Relaxed surfaces of AlSc3O6 (Ia-3)

Miller indices refer to the conventional cell with roughly a = 9.6 Å. A slab's termination, or an adsorbate's site, needn't be the most stable one. Unless it was free, the lattice is the bulk crystal's, which may come from another functional.

A (111) slab (16 Al, 96 O and 48 Sc atoms), relaxed in r2SCAN:
160
Lattice="13.5812 0 0 6.7906 11.7617 0 0 0 25.1675" pbc="T T F"
O 8.299 3.035 7.476
O 5.269 3.057 7.476
O 6.803 5.67 7.476
O 6.956 0.054 7.767
O 3.359 5.711 7.767
O 10.057 5.997 7.767
O 13.825 5.831 7.893
O 11.718 8.635 7.893
O 15.2 9.057 7.893
O 15.229 3.345 8.048
O 8.864 8.662 8.048
O 16.651 11.516 8.048
Al 6.791 3.921 8.245
Sc 11.908 6.596 8.204
Sc 15.496 7.015 8.204
Sc 13.339 9.913 8.204
Sc 5.389 1.238 8.323
Sc 9.814 4.048 8.323
Sc 5.168 6.475 8.323
Sc 8.452 1.24 8.495
Sc 3.638 3.822 8.495
Sc 8.281 6.7 8.495
Al 13.704 4.119 8.62
Al 10.296 9.596 8.62
Al 16.743 9.809 8.62
Sc 11.521 0.737 8.75
Sc 1.668 1.415 8.75
Sc 7.182 9.609 8.75
O 13.221 1.879 8.824
O 18.925 10.51 8.824
O 8.598 11.134 8.824
O 11.899 4.496 8.915
O 17.319 8.057 8.915
O 11.526 10.97 8.915
O 3.65 1.797 9.291
O 10.2 2.262 9.291
O 6.522 7.702 9.291
O 6.776 2.214 9.412
O 5.32 4.787 9.412
O 8.276 4.761 9.412
O 12.083 7.007 10.204
O 15.053 6.961 10.204
O 13.608 9.556 10.204
O 13.906 4.036 10.457
O 10.124 9.462 10.457
O 16.714 10.025 10.457
O 8.711 0.73 10.71
O 3.067 3.852 10.71
O 8.593 7.179 10.71
O 11.63 0.712 10.766
O 1.592 1.334 10.766
O 7.149 9.716 10.766
Sc 13.247 2.083 10.979
Sc 12.136 5.041 10.988
Sc 16.729 7.989 10.988
Sc 18.735 10.431 10.979
Sc 11.879 10.493 10.988
Sc 8.762 11.01 10.979
Al 10.118 1.94 11.193
Al 3.412 2.029 11.193
Al 6.842 7.792 11.193
Al 13.581 7.841 11.206
Sc 7.076 1.825 11.396
Sc 4.833 4.721 11.396
Sc 8.463 5.215 11.396
Sc 15.323 5.216 11.44
Sc 10.437 7.645 11.44
Sc 14.984 10.662 11.44
O 5.18 2.659 11.648
O 8.689 3.157 11.648
O 6.503 5.946 11.648
O 3.709 0.135 11.687
O 11.61 3.145 11.687
O 5.053 8.482 11.687
O 10.48 5.645 12.039
O 17.034 6.253 12.039
O 13.23 11.625 12.039
O 13.56 6.154 12.178
O 12.13 8.703 12.178
O 15.053 8.667 12.178
O 13.602 1.687 12.99
O 8.241 10.9 12.99
O 18.9 10.936 12.99
O 10.129 1.588 13.128
O 3.102 2.196 13.128
O 7.142 7.978 13.128
O 7.078 1.895 13.52
O 4.893 4.685 13.52
O 15.553 4.696 13.48
O 8.401 5.182 13.52
O 9.872 7.706 13.48
O 15.319 11.121 13.48
Sc 3.144 0.196 13.728
Sc 11.84 2.625 13.728
Sc 5.388 8.941 13.728
Sc 5.119 2.626 13.771
Sc 8.748 3.12 13.771
Sc 6.505 6.016 13.771
Al 0 0 13.961
Al 6.739 0.049 13.974
Al 10.169 5.812 13.974
Al 3.463 5.901 13.974
Sc 15.027 2.8 14.18
Sc 13.916 5.758 14.188
Sc 11.61 8.593 14.188
Sc 8.493 9.11 14.18
Sc 15.218 9.172 14.188
Sc 17.224 11.614 14.18
O 11.989 6.507 14.402
O 15.533 7.129 14.402
O 13.222 9.887 14.402
O 4.988 0.662 14.457
O 10.514 3.989 14.457
O 4.87 7.111 14.457
O 13.256 3.805 14.71
O 17.239 9.578 14.71
O 10.248 10.141 14.71
O 1.498 0.834 14.963
O 12.11 0.88 14.963
O 6.764 10.047 14.963
O 5.305 3.08 15.756
O 8.261 3.054 15.756
O 6.805 5.627 15.756
O 7.059 0.139 15.876
O 3.381 5.579 15.876
O 9.931 6.044 15.876
O 15.264 3.345 16.253
O 13.942 5.962 16.343
O 11.774 8.469 16.343
O 8.846 8.632 16.253
O 15.028 9.093 16.343
O 16.634 11.546 16.253
Sc 11.913 6.426 16.418
Sc 15.641 7.104 16.418
Sc 13.19 9.994 16.418
Al 13.458 3.722 16.547
Al 17.21 9.794 16.547
Al 10.076 10.007 16.547
Sc 5.3 1.141 16.673
Sc 9.943 4.019 16.673
Sc 5.129 6.601 16.673
Sc 8.413 1.366 16.845
Sc 3.767 3.793 16.845
Sc 8.192 6.603 16.845
Al 6.791 3.921 16.922
Sc 11.666 0.826 16.964
Sc 1.673 1.245 16.964
Sc 7.033 9.69 16.964
O 11.933 4.496 17.12
O 17.302 8.087 17.12
O 11.508 10.941 17.12
O 13.338 2.01 17.274
O 18.753 10.546 17.274
O 8.653 10.968 17.274
O 3.525 1.844 17.401
O 10.222 2.131 17.401
O 6.625 7.787 17.401
O 6.778 2.171 17.692
O 5.282 4.806 17.692
O 8.312 4.784 17.692

A (110) slab (8 Al, 48 O and 24 Sc atoms), relaxed in r2SCAN with the first 34 atoms held:
80
Lattice="8.3168 0 0 -2.7723 7.8411 0 0 0 27.3744" pbc="T T F"
O 3.613 2.312 11.131
O 7.476 1.609 11.206
Al 5.545 1.96 11.168
Al 0 5.881 11.168
Sc 2.554 4.075 11.436
O 1.932 6.089 11.454
O -0.509 7.75 11.492
O 5.036 0.746 12.626
Sc -0.219 3.095 12.598
O 5.992 3.153 12.663
O 5.036 7.186 12.784
Sc 2.991 1.289 12.866
O -0.448 5.183 12.949
Sc 5.763 5.21 12.866
O 1.797 3.036 13.107
O 3.748 4.74 13.069
Sc 2.991 6.706 13.134
O 1.932 0.143 14.241
Sc 5.763 1.806 14.296
O -0.448 1.891 14.278
O 1.797 5.625 14.526
Al 0 0 14.564
O 3.748 2.216 14.601
Al 2.772 3.921 14.564
Sc -0.219 6.035 14.831
O 5.992 5.95 14.85
O 3.613 7.698 14.887
Sc 2.554 1.135 15.994
O 3.748 4.805 16.021
O 1.797 3.101 16.058
O 5.992 2.658 16.179
O 0.509 0.655 16.344
Sc -0.219 2.631 16.261
Sc 2.554 6.552 16.261
O 4.638 4.033 7.448
O 2.265 5.841 7.556
O 7.22 1.364 7.706
Sc 0.294 5.649 7.677
O -1.775 6.432 7.666
Sc 5.298 2.172 8.032
O 0.889 3.788 8.032
Al 2.834 3.956 8.002
Al -0.004 0.02 8.115
O 3.213 2.128 8.146
Sc 5.386 5.09 9.017
O 0.982 0.949 9.303
Sc -0.202 2.641 9.359
O 0.438 6.554 9.413
O 4.598 6.987 9.378
Sc 2.572 6.589 9.471
O 6.093 3.191 9.595
O 3.354 4.638 9.629
O 5.095 0.79 9.691
Sc 3.015 0.88 9.712
O 0.514 3.991 10.812
O -1.91 5.66 10.86
Sc -2.521 7.688 10.985
O -0.449 4.687 16.479
Sc 5.77 4.733 16.494
O 0.533 7.103 16.46
O 6.033 0.126 17.645
O 3.653 1.791 17.616
Sc 2.99 3.797 17.695
O -1.898 6.221 17.919
Al 5.544 1.967 17.994
O 1.924 5.526 17.988
Al 0.043 5.902 18.01
O 7.468 2.193 18.233
Sc 8.104 0.132 18.311
O 5.063 3.835 18.343
Sc 2.518 7.121 19.326
O 0.468 7.166 19.267
Sc 3.023 1.266 19.501
O 2.227 3.209 19.492
O -0.521 4.691 19.533
Sc 5.856 5.202 19.523
O 0.937 0.945 19.746
O 5.075 1.297 19.74
Sc 0.329 2.881 19.707
O 4.437 6.585 19.742

A (111) slab (24 Al, 144 O and 72 Sc atoms), relaxed in r2SCAN with the first 80 atoms held:
240
Lattice="13.5812 0 0 6.7906 11.7617 0 0 0 30.7121" pbc="T T F"
O 13.619 1.704 12.995
O 8.248 10.877 12.995
O 18.877 10.942 12.995
O 10.149 1.609 13.129
O 3.11 2.168 13.129
O 7.114 7.985 13.129
O 7.076 1.891 13.522
O 4.89 4.688 13.522
O 15.519 4.666 13.461
O 8.406 5.183 13.522
O 9.863 7.75 13.461
O 15.362 11.107 13.461
Sc 3.128 0.155 13.751
Sc 5.093 2.631 13.751
Sc 11.884 2.631 13.751
Sc 8.756 3.095 13.751
Sc 6.523 6.035 13.751
Sc 5.361 8.976 13.751
Al 0 0 13.97
Al 6.791 0 13.97
Al 3.395 5.881 13.97
Al 10.186 5.881 13.97
Sc 15.011 2.786 14.188
Sc 13.849 5.726 14.188
Sc 11.616 8.667 14.188
Sc 8.488 9.13 14.188
Sc 15.279 9.13 14.188
Sc 17.244 11.607 14.188
O 11.966 6.579 14.418
O 15.482 7.074 14.418
O 13.295 9.871 14.418
O 5.01 0.655 14.479
O 10.509 4.012 14.479
O 4.852 7.095 14.479
O 13.258 3.777 14.81
O 17.262 9.593 14.81
O 10.223 10.153 14.81
O 1.495 0.82 14.945
O 12.124 0.884 14.945
O 6.753 10.058 14.945
O 8.248 3.036 15.767
O 5.296 3.101 15.767
O 6.828 5.625 15.767
O 7.114 0.143 15.902
O 3.358 5.529 15.902
O 9.9 6.089 15.902
O 15.362 3.266 16.233
O 8.729 8.587 16.233
O 16.653 11.671 16.233
O 13.867 5.811 16.295
O 11.68 8.609 16.295
O 15.196 9.104 16.295
Sc 5.361 1.135 16.524
Sc 9.918 4.075 16.524
Sc 5.093 6.552 16.524
Sc 11.884 6.552 16.524
Sc 15.547 7.016 16.524
Sc 13.314 9.956 16.524
Al 6.791 3.921 16.742
Al 13.581 3.921 16.742
Al 10.186 9.801 16.742
Al 16.977 9.801 16.742
Sc 11.616 0.826 16.961
Sc 1.698 1.289 16.961
Sc 8.488 1.289 16.961
Sc 3.663 3.766 16.961
Sc 8.221 6.706 16.961
Sc 7.058 9.647 16.961
O 13.295 2.03 17.19
O 18.757 10.499 17.19
O 8.691 10.994 17.19
O 11.801 4.575 17.251
O 17.3 7.932 17.251
O 11.643 11.016 17.251
O 3.681 1.752 17.583
O 10.223 2.312 17.583
O 6.467 7.698 17.583
O 6.753 2.216 17.718
O 8.285 4.74 17.718
O 5.334 4.805 17.718
O 8.298 3.035 7.483
O 5.27 3.058 7.483
O 6.804 5.669 7.483
O 6.96 0.057 7.768
O 3.36 5.705 7.768
O 10.052 5.999 7.768
O 13.824 5.829 7.879
O 11.718 8.637 7.879
O 15.202 9.057 7.879
O 15.231 3.342 8.044
O 8.86 8.662 8.044
O 16.653 11.52 8.044
Sc 11.907 6.598 8.193
Sc 15.495 7.013 8.193
Sc 13.342 9.913 8.193
Sc 5.39 1.237 8.324
Al 6.791 3.921 8.252
Sc 9.815 4.05 8.324
Sc 5.167 6.475 8.324
Sc 8.454 1.24 8.502
Sc 3.638 3.82 8.502
Sc 8.28 6.701 8.502
Al 13.705 4.119 8.609
Al 10.296 9.595 8.609
Al 16.743 9.809 8.609
Sc 11.523 0.739 8.751
Sc 1.67 1.413 8.751
O 13.223 1.877 8.823
Sc 7.18 9.609 8.751
O 18.925 10.513 8.823
O 8.595 11.133 8.823
O 11.898 4.496 8.901
O 17.319 8.056 8.901
O 11.526 10.971 8.901
O 3.651 1.792 9.298
O 10.204 2.266 9.298
O 6.517 7.704 9.298
O 6.775 2.211 9.419
O 5.318 4.789 9.419
O 8.279 4.761 9.419
O 12.077 7.013 10.191
O 15.05 6.953 10.191
O 13.616 9.558 10.191
O 13.903 4.036 10.443
O 10.125 9.465 10.443
O 16.715 10.022 10.443
O 8.717 0.73 10.715
O 3.065 3.848 10.715
O 8.59 7.184 10.715
O 11.635 0.716 10.769
O 1.594 1.328 10.769
O 7.144 9.718 10.769
Sc 13.25 2.089 10.978
Sc 12.131 5.046 10.976
Sc 16.727 7.983 10.976
Sc 18.728 10.43 10.978
Sc 11.886 10.494 10.976
Sc 8.765 11.004 10.978
Al 10.129 1.941 11.2
Al 3.407 2.019 11.2
Al 6.836 7.802 11.2
Al 13.581 7.841 11.198
Sc 7.078 1.817 11.401
Sc 4.825 4.724 11.401
Sc 8.469 5.221 11.401
Sc 15.307 5.212 11.435
Sc 10.441 7.661 11.435
Sc 14.995 10.65 11.435
O 3.711 0.116 11.699
O 5.179 2.657 11.651
O 8.69 3.156 11.651
O 11.625 3.156 11.699
O 6.503 5.948 11.651
O 5.036 8.49 11.699
O 10.485 5.661 12.049
O 17.017 6.249 12.049
O 13.242 11.613 12.049
O 13.539 6.146 12.159
O 12.134 8.725 12.159
O 15.07 8.652 12.159
O 12.092 7.03 18.553
O 15.028 6.957 18.553
O 13.623 9.536 18.553
O 13.921 4.07 18.663
O 10.145 9.433 18.663
O 16.678 10.021 18.663
O 8.747 0.765 19.014
O 3.08 3.804 19.014
O 8.545 7.192 19.014
O 11.682 0.764 19.061
O 1.612 1.263 19.061
O 7.079 9.734 19.061
Sc 13.294 2.104 19.311
Sc 12.167 5.032 19.277
Sc 16.721 8.021 19.277
Sc 11.855 10.47 19.277
Sc 18.693 10.461 19.311
Sc 8.756 10.958 19.311
Al 3.384 1.901 19.512
Al 10.243 1.98 19.512
Al 13.581 7.841 19.514
Al 6.745 7.88 19.512
Sc 7.122 1.831 19.734
Sc 4.816 4.678 19.734
Sc 15.277 5.188 19.736
Sc 8.434 5.252 19.734
Sc 10.436 7.7 19.736
Sc 15.031 10.636 19.736
O 5.197 2.593 19.943
O 8.737 3.204 19.943
O 6.438 5.964 19.943
O 3.726 0.073 19.997
O 11.655 3.19 19.997
O 4.991 8.499 19.997
O 10.447 5.66 20.269
O 17.037 6.217 20.269
O 13.259 11.646 20.269
O 13.546 6.125 20.522
O 12.112 8.73 20.522
O 15.085 8.669 20.522
O 13.597 1.709 21.293
O 8.263 10.893 21.293
O 18.883 10.921 21.293
O 10.168 1.655 21.414
O 3.14 2.129 21.414
O 7.064 7.978 21.414
O 15.636 4.711 21.811
O 9.843 7.626 21.811
O 15.264 11.186 21.811
O 7.149 2.044 21.889
O 4.986 4.549 21.889
O 8.237 5.169 21.889
Sc 5.121 2.507 21.961
Sc 8.849 3.181 21.961
Sc 6.401 6.073 21.961
Al 10.42 5.873 22.103
Al 16.866 6.087 22.103
Al 13.458 11.563 22.103
Sc 3.153 0.101 22.21
Sc 11.918 2.68 22.21
Sc 5.301 8.981 22.21
Sc 14.982 2.684 22.389
Sc 8.415 9.207 22.389
Sc 17.347 11.633 22.389
Al 0 0 22.46
Sc 13.821 5.769 22.519
Sc 11.667 8.67 22.519
Sc 15.256 9.084 22.519
O 5.141 0.579 22.668
O 10.51 4.163 22.668
O 4.722 7.02 22.668
O 11.96 6.625 22.833
O 15.445 7.045 22.833
O 13.339 9.853 22.833
O 13.411 3.864 22.944
O 17.111 9.683 22.944
O 10.222 9.977 22.944
O 1.521 0.862 23.229
O 12.074 0.886 23.229
O 6.777 10.013 23.229
